Relaxed structures: P63/mmc Ti(0001) on P-6m2 NbN(10-10)

8 cells of Ti(0001) on 7 of NbN(10-10), with [11-20] along [1-210]; the film is strained by +0.6% and −0.9% in the plane and +0.1% along its normal. The learned potential PET-MAD placed the film on the substrate, for up to three pairs of terminations. DFT then relaxed up to 6 Å on each side of the interface, with the rest of the substrate held and the rest of the film rigid, and the same atoms of each slab alone.

The interface (N35Nb35Ti40), relaxed in r2SCAN+rVV10:
110
Lattice="0 2.9481 0 -20.1093 0 0 0 0 35.84" pbc="T T F"
Nb -17.237 2.946 6.973
Nb -14.364 2.946 6.973
Nb -11.491 2.946 6.973
Nb -8.619 2.946 6.973
Nb -5.746 2.946 6.973
Nb -2.873 2.946 6.973
Nb 0 2.946 6.973
N -18.675 1.471 7.815
N -15.803 1.471 7.815
N -12.93 1.471 7.815
N -10.057 1.471 7.815
N -7.184 1.471 7.815
N -4.311 1.471 7.815
N -1.439 1.471 7.815
Nb -17.238 1.473 9.499
Nb -14.365 1.473 9.499
Nb -11.492 1.473 9.499
Nb -8.62 1.473 9.499
Nb -5.747 1.473 9.499
Nb -2.874 1.473 9.499
Nb -0.001 1.473 9.499
N -18.676 2.947 10.36
N -15.803 2.947 10.36
N -12.93 2.947 10.36
N -10.057 2.947 10.36
N -7.185 2.947 10.36
N -4.312 2.947 10.36
N -1.439 2.947 10.36
Nb -17.236 0 12.064
Nb -14.364 0 12.064
Nb -11.491 0 12.064
Nb -8.618 0 12.064
Nb -5.745 0 12.064
Nb -2.873 0 12.064
Nb 0 0 12.064
N -18.673 1.474 12.915
N -15.8 1.474 12.915
N -12.927 1.474 12.915
N -10.055 1.474 12.915
N -7.182 1.474 12.915
N -4.309 1.474 12.915
N -1.436 1.474 12.915
Nb -17.235 1.453 14.618
Nb -14.362 1.465 14.644
Nb -11.492 1.478 14.615
Nb -8.615 1.483 14.598
Nb -5.745 1.485 14.597
Nb -2.869 1.481 14.61
Nb -0.001 1.47 14.638
N -10.048 0.01 15.422
N -4.312 0.014 15.416
N -7.18 0.014 15.454
N -1.436 0.006 15.492
N -18.681 2.929 15.48
N -15.796 2.924 15.485
N -12.926 2.946 15.498
Nb -8.608 0.023 17.136
Nb -5.735 0.027 17.132
Nb -11.455 0.013 17.158
Nb -2.9 0.023 17.153
Nb -0.004 0.005 17.223
Nb -17.241 2.85 17.161
Nb -14.36 2.938 17.238
N -10.013 1.496 17.762
N -4.32 1.504 17.767
N -18.65 1.405 18.015
N -15.838 1.383 18.035
N -7.171 1.508 18.076
N -1.462 1.514 18.144
N -12.923 1.495 18.167
Ti -4.678 1.53 19.642
Ti -7.148 0.061 19.711
Ti -17.229 0.991 19.694
Ti -9.883 1.52 19.652
Ti -19.774 1.609 19.745
Ti -14.668 1.561 19.749
Ti -12.386 0.07 19.782
Ti -1.902 0.092 19.782
Ti -16.415 2.016 21.95
Ti -8.825 0.141 22.028
Ti -3.788 0.127 22.003
Ti -18.913 0.172 21.952
Ti -11.397 1.643 22.015
Ti -6.321 1.604 22.008
Ti -13.889 0.247 22.078
Ti -1.318 1.625 22.089
Ti -17.205 0.19 24.323
Ti -12.177 0.19 24.323
Ti -7.15 0.19 24.323
Ti -2.123 0.19 24.323
Ti -19.718 1.664 24.323
Ti -14.691 1.664 24.323
Ti -9.664 1.664 24.323
Ti -4.636 1.664 24.323
Ti -18.913 0.185 26.681
Ti -13.886 0.185 26.681
Ti -8.859 0.185 26.681
Ti -3.832 0.185 26.681
Ti -16.4 1.66 26.681
Ti -11.372 1.66 26.681
Ti -6.345 1.66 26.681
Ti -1.318 1.66 26.681
Ti -17.216 0.184 28.855
Ti -12.188 0.184 28.855
Ti -7.161 0.184 28.855
Ti -2.134 0.184 28.855
Ti -19.729 1.659 28.855
Ti -14.702 1.659 28.855
Ti -9.675 1.659 28.855
Ti -4.647 1.659 28.855

The strained slab of P63/mmc Ti(0001) alone (Ti40), relaxed in r2SCAN+rVV10:
40
Lattice="0 2.9481 0 -20.1093 0 0 0 0 22.4" pbc="T T F"
Ti -17.176 0.2 6.686
Ti -12.149 0.196 6.686
Ti -7.12 0.197 6.687
Ti -2.093 0.195 6.687
Ti -19.689 1.673 6.687
Ti -14.662 1.676 6.687
Ti -9.635 1.671 6.687
Ti -4.608 1.67 6.686
Ti -18.886 0.198 8.841
Ti -13.859 0.202 8.841
Ti -8.832 0.197 8.841
Ti -3.804 0.197 8.84
Ti -16.373 1.673 8.84
Ti -11.345 1.672 8.84
Ti -6.318 1.671 8.842
Ti -1.291 1.669 8.841
Ti -17.181 0.2 11.201
Ti -12.153 0.2 11.201
Ti -7.126 0.2 11.201
Ti -2.099 0.2 11.201
Ti -19.694 1.674 11.201
Ti -14.667 1.674 11.201
Ti -9.64 1.674 11.201
Ti -4.612 1.674 11.201
Ti -18.889 0.196 13.559
Ti -13.862 0.196 13.559
Ti -8.835 0.196 13.559
Ti -3.807 0.196 13.559
Ti -16.376 1.67 13.559
Ti -11.348 1.67 13.559
Ti -6.321 1.67 13.559
Ti -1.294 1.67 13.559
Ti -17.192 0.195 15.734
Ti -12.164 0.195 15.734
Ti -7.137 0.195 15.734
Ti -2.11 0.195 15.734
Ti -19.705 1.669 15.734
Ti -14.678 1.669 15.734
Ti -9.65 1.669 15.734
Ti -4.623 1.669 15.734
